Relaxed structures from a DFT study of Ni on Si's site in GeSi3 (P-4m2)

They can include metastable forms and reference structures, such as a clean host or a free molecule. Learned potentials proposed many of the starting structures, and made any amorphous part.

A periodic cell (Ge12NiSi35, charge -2, net moment 2 μB), relaxed in HSE06:
48
Lattice="-3.8855 -7.7711 -5.4926 3.8855 -7.7711 5.4926 -7.7711 3.8855 5.4926" pbc="T T T"
Si -5.885 -5.829 -2.761
Si -1.937 -9.672 -2.727
Si -1.935 -7.617 -1.531
Si -1.944 -4.042 -1.525
Si -1.941 -11.644 -1.412
Si -5.822 -7.764 -1.402
Si -5.832 -3.893 -1.401
Ge -0.028 -15.502 0.032
Ge -0.029 -11.7 0.036
Ge -7.764 -7.762 0.015
Ge -3.832 -7.768 -0.039
Ge -0.05 -7.778 -0.04
Ge -3.838 -3.89 -0.039
Ge -0.051 -3.878 -0.039
Ge -7.742 -3.84 0.051
Si -3.896 -9.702 1.392
Si -0.01 -9.717 1.383
Si -7.76 -5.818 1.419
Si -3.885 -5.83 1.385
Si 0.005 -5.828 1.367
Si -3.842 -1.952 1.388
Si 0.031 -1.939 1.383
Si -0.015 -13.605 1.514
Si -7.756 -1.939 1.533
Ni -9.717 -1.94 2.599
Si -1.949 -9.717 2.742
Si -1.932 -5.826 2.733
Si 1.929 -5.827 2.742
Si -5.758 -1.939 2.736
Si -1.91 -1.933 2.735
Si 1.907 -9.757 2.77
Si -5.824 -9.712 2.772
Si -5.812 -5.835 2.77
Si -5.826 -11.645 4.14
Si -5.828 -7.778 4.137
Si -1.953 -7.767 4.082
Si 1.939 -7.784 4.079
Si -5.826 -3.876 4.097
Si -1.945 -3.881 4.081
Si -5.828 -0.007 4.102
Ge -3.863 -7.808 5.543
Ge -0.005 -7.768 5.493
Ge -3.886 -3.893 5.51
Ge -0.005 -3.887 5.495
Si -3.915 -5.838 6.917
Si -0.053 -5.828 6.907
Si -3.882 -1.941 6.906
Si -1.977 -5.818 8.272

A periodic cell (Ge12NiSi35), relaxed in DD-RSH-CAM:
48
Lattice="-3.8855 -7.7711 -5.4926 3.8855 -7.7711 5.4926 -7.7711 3.8855 5.4926" pbc="T T T"
Ge -3.897 -7.717 -5.438
Si -5.983 -5.811 -2.716
Si -1.934 -7.614 -1.586
Si -1.962 -4.059 -1.581
Si -1.941 -11.652 -1.39
Si -5.838 -7.773 -1.421
Si -5.869 -3.856 -1.382
Ge -3.841 -7.733 -0.083
Ge -3.848 -3.923 -0.077
Ge -7.75 -7.781 0.025
Ge -0.014 -11.688 0.053
Ge -7.772 -3.832 0.096
Si -3.886 -9.682 1.37
Si -0.034 -9.693 1.373
Si -7.731 -5.834 1.427
Si -3.89 -5.834 1.393
Si -0.017 -5.838 1.388
Si -3.794 -1.966 1.355
Si 0.024 -1.96 1.352
Si -0.097 -13.583 1.625
Si -7.682 -1.943 1.647
Ni -9.718 -1.943 2.501
Si -1.961 -9.702 2.733
Si 1.904 -9.738 2.722
Si -9.697 -5.806 2.702
Si -1.952 -5.838 2.746
Si 1.927 -5.828 2.728
Si -1.892 -1.945 2.717
Si -5.809 -9.698 2.76
Si -5.802 -5.849 2.789
Si -5.661 -1.961 2.759
Si -5.822 -11.617 4.15
Si -1.97 -7.784 4.1
Si 1.932 -7.768 4.111
Si -5.789 -3.893 4.106
Si -1.941 -3.885 4.065
Si -5.795 -0.011 4.098
Si -5.82 -7.795 4.155
Ge -7.814 -3.858 5.404
Ge -7.818 -0.043 5.397
Ge -0.018 -7.765 5.497
Ge -3.858 -3.892 5.517
Ge -0.013 -3.874 5.489
Ge -3.879 -7.817 5.589
Si -3.901 -5.829 6.934
Si -0.093 -5.815 6.905
Si -3.877 -1.949 6.926
Si -1.985 -5.808 8.298

A periodic cell (Ge12NiSi35, charge -1, net moment 1 μB), relaxed in DD-RSH-CAM:
48
Lattice="-3.8855 -7.7711 -5.4926 3.8855 -7.7711 5.4926 -7.7711 3.8855 5.4926" pbc="T T T"
Si -5.896 -5.837 -2.773
Si -1.956 -11.632 -1.437
Si -5.822 -7.76 -1.403
Si -1.944 -7.693 -1.382
Si -1.943 -3.962 -1.378
Si -5.823 -3.903 -1.424
Ge -3.885 -11.655 0.003
Ge -0.049 -11.674 -0.01
Ge -3.873 -7.774 0.01
Ge -0.013 -7.782 0.005
Ge -7.767 -7.75 0.01
Ge -7.73 -3.86 0.009
Ge -3.88 -3.887 0.007
Ge -0.004 -3.865 0.001
Si -0.118 -13.611 1.391
Si -3.907 -9.717 1.415
Si -0.007 -9.737 1.394
Si -7.746 -5.806 1.422
Si -3.893 -5.83 1.42
Si 0.005 -5.822 1.389
Si -7.659 -1.925 1.42
Si -3.836 -1.942 1.42
Si 0.034 -1.92 1.411
Ni -9.723 -1.944 2.573
Si 1.919 -9.786 2.748
Si -1.948 -9.72 2.734
Si -1.929 -5.818 2.738
Si 1.928 -5.83 2.739
Si -5.754 -1.931 2.746
Si -5.838 -9.72 2.765
Si -9.695 -5.763 2.756
Si -5.816 -5.835 2.787
Si -1.902 -1.935 2.75
Si -5.829 -11.65 4.123
Si -5.831 -7.789 4.124
Si -1.936 -7.763 4.06
Si 1.929 -7.807 4.057
Si -5.828 -3.872 4.097
Si -1.942 -3.883 4.089
Si -5.827 0.008 4.093
Ge -3.845 -7.78 5.492
Ge -0.002 -7.78 5.489
Ge 3.844 -7.771 5.478
Ge -3.888 -3.887 5.509
Si -3.906 -5.841 6.907
Si -0.057 -5.834 6.899
Si -3.891 -1.932 6.901
Si -1.975 -5.816 8.256

A periodic cell (Ge12NiSi35, charge -2, net moment 2 μB), relaxed in DD-RSH-CAM:
48
Lattice="-3.8855 -7.7711 -5.4926 3.8855 -7.7711 5.4926 -7.7711 3.8855 5.4926" pbc="T T T"
Si -5.881 -5.836 -2.78
Si -1.925 -9.689 -2.701
Si -1.953 -11.655 -1.441
Si -5.811 -7.758 -1.403
Si -1.935 -7.721 -1.441
Si -5.813 -3.91 -1.421
Si -1.934 -3.937 -1.435
Ge -3.884 -11.656 0.007
Ge -0.049 -11.676 0
Ge -7.761 -7.755 0.01
Ge -3.846 -7.793 -0.003
Ge -0.033 -7.799 -0.003
Ge -7.725 -3.859 0.016
Ge -3.853 -3.865 -0.003
Ge -0.031 -3.843 0.003
Si -0.101 -13.617 1.379
Si -3.905 -9.715 1.421
Si 0.003 -9.73 1.405
Si -7.76 -5.813 1.421
Si -3.886 -5.829 1.387
Si 0.004 -5.821 1.361
Si -7.681 -1.935 1.43
Si -3.843 -1.945 1.429
Si 0.049 -1.924 1.417
Ni -9.732 -1.94 2.608
Si -1.944 -9.72 2.748
Si -1.928 -5.819 2.721
Si 1.923 -5.828 2.732
Si -5.835 -9.72 2.779
Si 1.91 -9.742 2.791
Si -5.812 -5.832 2.767
Si -5.767 -1.928 2.753
Si -1.896 -1.931 2.753
Si 1.922 -7.778 4.048
Si -5.832 -11.657 4.128
Si -5.828 -7.775 4.124
Si -1.938 -7.752 4.064
Si -5.833 -3.877 4.098
Si -1.938 -3.887 4.083
Si -5.838 0.006 4.106
Ge -3.847 -7.787 5.509
Ge -0.004 -7.777 5.499
Ge 3.835 -7.769 5.484
Ge -3.886 -3.892 5.507
Si -3.926 -5.837 6.916
Si -0.062 -5.832 6.906
Si -3.884 -1.937 6.902
Si -1.986 -5.82 8.26

A periodic cell (Ge12NiSi35, charge -1, atomic moments summing to 0.6 μB), relaxed in r2SCAN:
48
Lattice="-3.8855 -7.7711 -5.4926 3.8855 -7.7711 5.4926 -7.7711 3.8855 5.4926" pbc="T T T"
Si -5.891 -5.827 -2.761
Si -1.931 -7.563 -1.494
Si -1.953 -4.105 -1.503
Si -1.947 -11.623 -1.407
Si -5.825 -7.761 -1.405
Si -5.837 -3.885 -1.402
Ge -0.014 -15.501 0.028
Ge -0.026 -11.687 0.021
Ge -7.764 -7.764 0.011
Ge -3.843 -7.755 -0.037
Ge -0.034 -7.761 -0.033
Ge -3.849 -3.907 -0.04
Ge -0.039 -3.897 -0.049
Ge -7.753 -3.842 0.043
Si -3.889 -9.704 1.39
Si -0.015 -9.721 1.38
Si -7.756 -5.813 1.417
Si -3.894 -5.831 1.405
Si 0.006 -5.828 1.394
Si -3.837 -1.952 1.385
Si 0.015 -1.934 1.378
Si -0.008 -13.584 1.536
Si -7.769 -1.937 1.551
Ni -9.718 -1.952 2.585
Si 1.916 -9.797 2.743
Si -1.947 -9.714 2.738
Si -1.94 -5.825 2.742
Si 1.936 -5.825 2.744
Si -9.709 -5.747 2.734
Si -5.755 -1.948 2.729
Si -1.916 -1.937 2.736
Si -5.82 -9.708 2.762
Si -5.819 -5.833 2.778
Si -5.824 -11.643 4.13
Si -5.829 -7.782 4.132
Si -1.953 -7.774 4.084
Si 1.943 -7.8 4.095
Si -5.821 -3.876 4.1
Si -1.949 -3.883 4.084
Si -5.819 -0.01 4.094
Ge -3.87 -7.809 5.535
Ge -0.006 -7.773 5.488
Ge -3.886 -3.891 5.511
Ge -0.009 -3.882 5.489
Si -3.904 -5.844 6.913
Si -0.049 -5.827 6.902
Si -3.882 -1.94 6.909
Si -1.97 -5.822 8.266
